Relaxed point defects in Ti2Ge3Si (C2221)

Each is one defect in a periodic cell, named by the atoms that it adds and removes. Nearby atoms may have rearranged, and its site needn't be the most stable one. Unless it was free, the lattice is the bulk crystal's, which may come from another functional.

One interstitial Be atom (BeGe36Si12Ti24), relaxed in r2SCAN with the lattice free:
73
Lattice="0.0161 -8.5707 0 -7.4546 -4.2711 0.0017 -14.8891 -17.1129 -17.4507" pbc="T T T"
Ge -21.057 -27.1 -17.43
Ge -18.564 -22.828 -17.412
Ge -16.105 -18.529 -17.428
Si -19.848 -26.397 -15.288
Ge -17.361 -24.97 -15.285
Ti -14.875 -23.554 -15.28
Ti -19.85 -23.544 -15.28
Si -17.363 -22.111 -15.276
Ge -19.853 -20.682 -15.289
Ge -14.882 -20.694 -15.278
Ti -17.37 -19.264 -15.279
Si -14.887 -17.839 -15.287
Ge -16.144 -22.822 -13.131
Ti -18.602 -21.397 -13.107
Ti -13.611 -21.398 -13.109
Ge -16.163 -19.972 -13.075
Ge -11.182 -19.987 -13.091
Ge -18.649 -18.532 -13.137
Ge -13.667 -18.532 -13.148
Ti -16.114 -17.112 -13.12
Ge -13.673 -15.691 -13.08
Ti -14.855 -19.256 -10.955
Ti -9.933 -19.238 -10.952
Ge -9.929 -13.511 -10.95
Ge -14.862 -22.079 -10.938
Si -12.372 -20.68 -10.924
Ge -12.416 -17.828 -10.922
Si -14.874 -16.428 -10.948
Si -9.932 -16.425 -10.935
Ti -12.402 -14.962 -10.93
Ge -8.701 -14.438 -8.872
Ge -8.601 -11.264 -8.908
Ge -13.584 -19.997 -8.774
Ge -11.159 -15.723 -8.773
Ge -11.146 -18.53 -8.718
Ti -13.696 -17.121 -8.721
Ti -8.688 -17.134 -8.743
Ge -13.6 -14.241 -8.722
Ti -11.146 -12.847 -8.722
Be -8.65 -12.839 -7.431
Ti -9.91 -14.966 -6.565
Ti -7.447 -10.718 -6.564
Si -9.936 -9.259 -6.552
Ge -7.444 -7.86 -6.556
Ge -12.401 -16.386 -6.538
Si -12.424 -13.587 -6.539
Ti -12.419 -10.696 -6.532
Si -7.172 -13.794 -6.393
Ge -10.196 -11.947 -6.376
Ge -11.189 -14.259 -4.396
Ti -8.658 -12.849 -4.416
Ge -8.717 -9.974 -4.393
Ti -6.194 -8.575 -4.355
Ti -11.156 -8.54 -4.353
Ge -6.234 -11.423 -4.343
Ge -8.717 -7.138 -4.34
Ge -6.17 -5.697 -4.271
Ge -3.82 -7.117 -4.223
Si -7.452 -12.129 -2.196
Ti -4.955 -10.689 -2.189
Ge -7.457 -9.278 -2.18
Ge -2.457 -9.263 -2.202
Ti -7.459 -6.413 -2.166
Ti -2.466 -6.4 -2.169
Si -2.467 -3.541 -2.183
Si -5.003 -7.888 -2.137
Ge -4.921 -4.94 -2.134
Ti -3.724 -8.567 -0.012
Ge -1.195 -7.153 -0.032
Ge -6.184 -7.125 -0.017
Ti -6.232 -4.271 -0.01
Ti -1.25 -4.282 -0.007
Ge -3.695 -2.85 -0.036
